Relaxed structures from a DFT study of the 180° domain wall on (010) in polar orthorhombic (Pca21) Hf0.911Si0.089O2

They can include metastable forms and reference structures, such as a clean host or a free molecule. Learned potentials proposed many of the starting structures, and made any amorphous part.

The alloy with the wall at one place (Hf51O112Si5), relaxed in r2SCAN+rVV10:
168
Lattice="5.0096 5.2883 0 -5.0096 5.2883 0 -0.0927 0.1052 34.9673" pbc="T T T"
O 1.307 6.538 0.233
O -1.184 6.633 0.232
O -1.196 1.367 0.276
O -3.685 6.531 0.26
Hf 0.106 2.812 1.161
Hf -2.423 5.077 1.205
Hf 2.612 5.091 1.202
Hf 0.102 8.084 1.28
O -3.036 3.24 2.137
O 1.938 3.3 2.123
O -0.626 4.512 2.173
O -0.542 9.922 2.434
O 1.783 5.923 2.804
O -0.437 1.835 2.902
O -3.229 5.874 2.917
O -0.687 7.188 2.889
Si 0.215 0.291 3.72
Hf 2.656 7.538 3.766
Hf 0.022 5.405 3.868
Hf -2.499 7.722 3.878
O 0.927 9.552 4.713
O -1.374 3.713 4.807
O 1.221 4.069 4.81
O 3.86 6.071 4.867
O 1.19 1.42 5.133
O -1.261 6.327 5.177
O 1.34 6.705 5.172
O -1.449 8.822 5.167
Hf -2.659 5.043 6.054
Hf -0.054 2.794 6.195
Hf 2.608 5.049 6.208
Hf -0.002 7.982 6.21
O 1.795 8.577 7.017
O -0.792 4.53 7.105
O 1.69 3.313 7.152
O -0.619 9.808 7.369
O -0.892 1.829 7.728
O -3.48 5.794 7.821
O 1.619 5.938 7.809
O -0.954 7.144 7.829
Hf -0.206 5.452 8.795
Hf -2.836 7.537 8.764
Hf 2.408 7.621 8.763
Si 0.137 10.361 8.8
O 1.067 9.116 9.583
O 1.147 3.748 9.797
O -1.436 4.101 9.77
O 3.795 4.393 9.788
O 0.778 1.049 9.963
O 0.951 6.602 10.14
O -1.595 6.665 10.212
O 3.364 6.828 10.375
Hf -0.244 2.804 11.106
Hf 2.319 5.184 11.094
Hf -0.236 8.141 11.09
Hf -2.726 5.103 11.168
O 3.01 3.391 12.086
O 0.475 4.605 12.09
O 0.505 9.849 12.109
O -2.018 3.415 12.154
O 0.516 1.906 12.742
O -2.025 6.02 12.816
O 0.468 7.261 12.793
O 2.952 5.975 12.867
Hf 2.287 2.497 13.775
Hf -0.196 5.482 13.769
Hf 4.758 5.457 13.802
Hf 2.276 7.772 13.811
O 1.034 3.863 14.774
O -1.469 4.106 14.751
O 1.012 9.143 14.79
O 3.518 4.111 14.903
O 1.037 1.216 15.087
O 1.052 6.502 15.154
O -1.471 6.768 15.15
O 3.565 6.774 15.157
Hf -0.181 2.856 16.13
Hf -2.73 5.135 16.063
Hf 2.274 5.173 16.23
Hf -0.238 8.12 16.197
O -1.915 3.457 17.138
O 0.507 4.636 17.148
O 0.519 9.902 17.141
O 3.005 3.299 17.423
O 0.806 2.013 17.7
O -1.953 6.03 17.728
O 0.679 7.249 17.735
O 3.108 6.114 17.789
Si -2.648 7.371 18.488
Hf -0.165 0.306 18.816
Hf -0.099 5.593 18.831
Hf 2.341 7.959 18.811
O -1.35 7.31 19.661
O -3.609 6.597 19.841
O 1.065 9.268 19.814
O 1.064 4.095 19.946
O -1.45 4.489 19.905
O -1.194 1.882 19.951
O 3.731 4.644 20.185
O 1.131 6.682 20.16
Hf -0.271 8.282 21.078
Hf -0.169 3.086 21.198
Hf -2.8 5.283 21.269
Hf 2.18 5.302 21.299
O -1.922 3.521 22.136
O 3.144 3.6 22.293
O 0.701 9.763 22.379
O 0.849 1.804 22.5
O 0.59 4.638 22.579
O -1.627 6.142 22.644
O 3.283 6.242 22.689
O 0.622 7.135 22.653
Si -0.179 5.848 23.679
Hf -2.675 7.837 23.728
Hf 2.266 7.838 23.686
Hf -0.189 0.319 23.812
O -0.998 4.654 24.719
O 1.229 6.161 24.738
O -1.012 7.193 24.692
O -1.269 1.897 24.992
O 1.338 8.976 25.049
O -3.775 6.419 25.079
O 1.571 3.61 25.227
O 3.897 4.531 25.221
Hf -2.457 5.164 26.05
Hf 2.328 5.398 26.249
Hf 0.067 2.822 26.297
Hf -0.231 8.232 26.322
O -1.308 6.466 27.14
O -1.532 3.741 27.267
O 0.825 4.575 27.331
O -4.049 4.543 27.384
O 1.163 7.122 27.442
O 3.704 6.448 27.543
O 3.291 3.724 27.647
O 1.228 2.009 27.904
Hf -0.18 5.696 28.625
Hf -2.517 2.728 28.706
Hf 0.043 0.322 28.85
Si 2.397 2.858 28.754
O -1.482 7.261 29.636
O 1.482 3.776 29.81
O -1.215 4.43 29.849
O 1.256 9.145 29.884
O -1.382 1.762 30.079
O 3.906 4.554 30.113
O 1.035 6.562 30.062
O -3.909 6.496 30.381
Hf -0.171 8.227 31.132
Hf 0.014 2.898 31.166
Hf -2.636 5.131 31.244
Hf 2.388 5.334 31.168
O 0.641 4.665 32.107
O -1.82 3.416 32.16
O -1.9 8.749 32.181
O 0.68 9.854 32.266
O -1.788 6.152 32.762
O 0.693 7.286 32.787
O 0.642 2.037 32.912
O 3.179 6.08 32.876
Hf -0.016 5.574 33.821
Hf 2.464 7.857 33.842
Hf -0.028 0.271 33.875
Hf -2.523 7.858 33.863
O -1.248 4.012 34.761
O -3.756 4.12 34.834
O 1.269 4.126 34.768
O -1.22 9.288 34.9

The alloy with the wall at one place (Hf51O112Si5), relaxed in r2SCAN+rVV10:
168
Lattice="5.0096 5.2883 0 -5.0096 5.2883 0 -0.0927 0.1052 34.9673" pbc="T T T"
O 1.409 6.566 0.198
O -1.083 6.662 0.224
O -1.093 1.409 0.262
O -3.581 6.566 0.26
Hf 0.223 2.859 1.127
Hf -2.326 5.114 1.202
Hf 2.709 5.125 1.152
Hf 0.214 8.097 1.235
O -2.941 3.295 2.135
O 2.036 3.372 2.149
O -0.536 4.544 2.182
O -0.41 9.927 2.337
O 1.899 6.006 2.739
O -0.275 1.882 2.856
O -0.597 7.25 2.883
O -3.129 5.926 2.951
Si -4.723 5.537 3.608
Hf -2.157 2.316 3.724
Hf 0.187 5.482 3.816
Hf -2.369 7.773 3.893
O 3.973 5.965 4.649
O -3.984 4.389 4.744
O -1.265 3.758 4.87
O 1.349 4.186 4.855
O 1.503 6.853 5.084
O -1.086 6.298 5.187
O 1.408 1.582 5.291
O -1.371 8.8 5.302
Hf -2.597 5.16 6.098
Hf 0.175 2.956 6.187
Hf 2.844 5.222 6.231
Hf 0.125 7.924 6.252
O -1.146 1.702 7.053
O -3.288 3.502 7.16
O -0.932 4.385 7.349
O 1.668 3.592 7.401
O 1.53 6.194 7.592
O -0.662 9.751 7.55
O -0.949 7.052 7.742
O -3.605 6.099 7.878
Hf -2.28 2.449 8.57
Si -4.798 5.266 8.707
Hf 0.082 5.395 8.748
Hf -2.475 7.768 8.882
O 4.077 6.153 9.574
O -3.89 4.297 9.734
O -1.234 3.66 9.898
O 1.318 4.237 9.92
O 1.581 6.855 10.1
O -1.328 8.861 10.091
O -1.038 6.34 10.169
O -3.537 6.879 10.387
Hf 2.766 5.196 11.096
Hf 0.204 2.967 11.249
Hf -2.451 5.174 11.16
Hf 0.175 8.042 11.153
O -3.113 3.439 12.127
O -0.523 9.921 12.143
O -0.666 4.628 12.234
O 1.858 3.564 12.339
O -0.664 1.905 12.722
O 1.905 6.091 12.777
O -0.583 7.265 12.848
O -3.083 6.082 12.878
Hf 0.131 0.224 13.812
Hf -2.375 2.531 13.785
Hf 0.203 5.477 13.84
Hf -2.345 7.805 13.863
O -3.597 4.138 14.749
O -1.086 3.862 14.819
O -1.1 9.218 14.802
O 1.424 4.142 15.029
O -1.108 1.278 15.186
O -1.086 6.53 15.168
O -3.603 6.776 15.247
O 1.417 6.804 15.168
Hf -2.34 5.135 16.119
Hf 0.176 8.208 16.096
Hf 0.127 2.838 16.23
Hf 2.707 5.215 16.279
O -3.071 3.433 17.098
O -0.533 4.637 17.127
O -0.506 9.969 17.145
O 2.044 3.292 17.475
O -0.663 7.295 17.722
O -0.719 2.039 17.868
O -3.022 6.07 17.886
O 1.852 6.062 17.895
Si -2.193 7.425 18.361
Hf 0.018 5.476 18.878
Hf 2.416 7.891 18.9
Hf -0.098 0.373 18.966
O 1.109 9.296 19.746
O -1.408 4.241 19.774
O 3.668 4.377 19.914
O -1.559 6.92 19.873
O 1.058 4.128 20.01
O -1.438 1.543 20.247
O 1.035 6.802 20.183
O 1.018 1.379 20.354
Hf -2.679 5.267 21.143
Hf -0.219 8.3 21.091
Hf -0.12 2.985 21.24
Hf 2.318 5.304 21.21
O -1.965 3.455 22.098
O 3.086 3.546 22.174
O 0.645 9.898 22.224
O 0.561 4.763 22.485
O -1.735 6.116 22.692
O 3.205 6.094 22.833
O 0.514 7.26 22.75
O 0.627 2.033 22.872
Si -0.205 5.842 23.661
Hf 2.302 7.796 23.716
Hf -2.656 7.901 23.758
Hf -0.104 0.299 23.853
O -0.961 4.571 24.69
O 1.17 6.22 24.783
O -1.113 7.082 24.788
O 1.32 9.082 24.933
O -1.334 1.823 25.108
O 1.558 3.685 25.208
O 3.878 4.457 25.167
O -3.781 6.473 25.189
Hf -2.378 5.217 26.015
Hf 2.379 5.425 26.219
Hf 0.101 2.846 26.274
Hf -0.181 8.222 26.3
O -1.505 3.747 27.242
O -1.269 6.462 27.196
O -4.009 4.568 27.328
O 0.88 4.598 27.332
O 1.207 7.158 27.448
O 3.355 3.708 27.622
O 3.717 6.428 27.604
O 1.261 2.047 27.916
Hf -0.091 5.718 28.631
Hf -2.434 2.722 28.7
Si 2.466 2.866 28.746
Hf 0.138 0.338 28.819
O -1.414 7.277 29.656
O 1.577 3.809 29.806
O -1.114 4.435 29.844
O -3.656 3.896 29.862
O -1.31 1.782 30.114
O 4.002 4.573 30.09
O 1.122 6.6 30.064
O -3.829 6.525 30.375
Hf 0.106 2.929 31.145
Hf 2.497 5.367 31.146
Hf -0.074 8.262 31.107
Hf -2.539 5.171 31.212
O 0.741 4.7 32.094
O -1.719 3.466 32.158
O -1.8 8.786 32.167
O -4.229 4.603 32.251
O -1.695 6.185 32.748
O 0.782 7.33 32.778
O 0.737 2.076 32.909
O 3.274 6.111 32.871
Hf -2.444 2.608 33.817
Hf 0.079 5.606 33.786
Hf -2.418 7.885 33.834
Hf 0.074 0.306 33.854
O -1.152 4.06 34.76
O -3.655 4.154 34.825
O 1.373 4.156 34.753
O -1.119 9.309 34.866

The alloy with the wall at one place (Hf51O112Si5), relaxed in r2SCAN+rVV10:
168
Lattice="5.0096 5.2883 0 -5.0096 5.2883 0 -0.0927 0.1052 34.9673" pbc="T T T"
O -1.016 1.449 0.248
O -3.514 6.606 0.243
O 1.487 6.599 0.202
O -1.01 6.694 0.234
Hf 0.289 2.894 1.119
Hf 2.782 5.161 1.136
Hf -2.261 5.147 1.184
Hf 0.284 8.131 1.224
O -2.875 3.328 2.124
O 2.098 3.405 2.145
O -0.478 4.571 2.182
O -0.348 9.958 2.334
O 1.966 6.028 2.738
O -0.214 1.912 2.855
O -3.069 5.954 2.943
O -0.531 7.283 2.882
Si -4.664 5.564 3.603
Hf -2.103 2.341 3.711
Hf 0.252 5.512 3.805
Hf -2.313 7.79 3.878
O -3.929 4.411 4.736
O 4.035 5.996 4.655
O -1.226 3.771 4.88
O 1.393 4.204 4.859
O 1.559 6.877 5.081
O -1.027 6.31 5.186
O 1.472 1.599 5.296
O -1.32 8.819 5.293
Hf -2.545 5.166 6.091
Hf 0.214 2.955 6.176
Hf 2.887 5.233 6.216
Hf 0.161 7.928 6.25
O -1.103 1.704 7.065
O -3.255 3.508 7.161
O 1.698 3.59 7.404
O -0.894 4.382 7.353
O 1.561 6.193 7.583
O -0.635 9.75 7.554
O -0.918 7.052 7.745
O -3.574 6.088 7.891
Hf -2.257 2.44 8.562
Si -4.775 5.258 8.713
Hf 0.12 5.391 8.744
Hf -2.457 7.751 8.875
O 4.103 6.142 9.594
O -3.886 4.277 9.747
O -1.237 3.639 9.908
O 1.322 4.212 9.928
O 1.596 6.837 10.094
O -1.319 8.844 10.093
O -1.012 6.316 10.176
O -3.507 6.854 10.396
Hf 2.769 5.172 11.099
Hf 0.199 2.916 11.242
Hf -2.437 5.141 11.153
Hf 0.177 8.01 11.151
O -3.132 3.417 12.149
O -0.67 4.579 12.237
O -0.553 9.86 12.174
O 1.85 3.523 12.339
O -0.683 1.849 12.7
O 1.872 6.064 12.77
O -3.078 6.022 12.892
O -0.602 7.222 12.852
Hf -4.869 5.442 13.824
Hf 0.176 5.459 13.821
Hf -2.35 7.772 13.85
Hf 2.622 7.777 13.792
O -1.105 3.825 14.825
O -3.634 4.074 14.827
O -1.122 9.125 14.863
O 1.397 4.136 14.986
O -1.121 1.204 15.136
O -1.085 6.479 15.222
O -3.614 6.753 15.228
O 1.406 6.78 15.188
Hf -2.358 5.106 16.136
Hf 0.148 2.837 16.194
Hf 2.662 5.182 16.239
Hf 0.107 8.089 16.209
O -3.185 3.439 17.244
O -0.638 4.544 17.199
O -0.57 9.899 17.155
O 1.925 3.33 17.443
O -0.763 1.896 17.722
O 1.713 6.044 17.804
O -2.958 6.096 17.834
O -0.789 7.311 17.938
Hf -4.792 5.59 18.714
Si -2.349 7.685 18.655
Hf 2.557 7.718 18.825
Hf -0.015 5.473 18.881
O 1.393 1.833 19.785
O -1.582 8.85 19.77
O -1.303 3.743 19.866
O -3.91 4.176 19.889
O 1.053 4.354 20.099
O 3.9 6.34 20.104
O 1.316 6.834 20.206
O -1.223 6.369 20.302
Hf 0.134 2.766 21.15
Hf -0.126 8.056 21.108
Hf -2.508 4.996 21.219
Hf 2.525 5.113 21.199
O 1.796 3.355 22.215
O -0.727 4.486 22.226
O 1.697 8.596 22.154
O -0.786 9.692 22.206
O -3.386 6.122 22.625
O -1.004 1.771 22.654
O 1.471 5.829 22.957
O -0.714 7.002 22.969
Si -0.135 5.482 23.406
Hf -0.045 0.304 23.807
Hf 2.31 7.66 23.835
Hf -2.471 7.84 23.943
O -0.903 4.721 24.682
O -3.605 4.01 24.758
O 3.814 4.28 24.906
O 1.438 3.865 25.017
O -1.244 1.58 25.146
O -3.791 6.675 25.076
O 1.224 6.765 25.307
O -1.402 7.069 25.523
Hf -2.418 5.385 26.12
Hf 0.064 3.005 26.198
Hf 2.464 5.301 26.246
Hf 0.055 8.324 26.197
O -1.718 3.635 27.06
O -4.238 4.827 27.095
O 0.682 4.828 27.198
O -1.759 8.851 27.538
O 3.379 6.282 27.782
O 0.845 7.473 27.829
O 0.929 2.233 27.857
O -1.944 6.262 27.94
Si -2.534 7.863 28.695
Hf 0.118 0.388 28.809
Hf -2.388 2.707 28.782
Hf -0.054 5.838 28.769
O 1.685 3.777 29.756
O -3.576 4.023 29.79
O -1.017 4.363 29.818
O -1.274 7.291 29.894
O -1.18 1.762 30.145
O 4.088 4.566 30.067
O -3.667 6.62 30.192
O 1.267 6.655 30.167
Hf 0.216 2.977 31.094
Hf 2.605 5.332 31.137
Hf 0.058 8.338 31.121
Hf -2.411 5.26 31.159
O -1.667 3.518 32.12
O 0.809 4.744 32.074
O -4.117 4.731 32.192
O -1.677 8.852 32.205
O -1.629 6.209 32.77
O 0.821 7.414 32.831
O 0.838 2.11 32.859
O 3.335 6.155 32.864
Hf 0.15 0.353 33.827
Hf -2.366 2.653 33.788
Hf 0.156 5.647 33.781
Hf -2.333 7.914 33.831
O 1.443 4.187 34.743
O -1.079 4.099 34.752
O -3.587 4.196 34.805
O -1.045 9.347 34.868
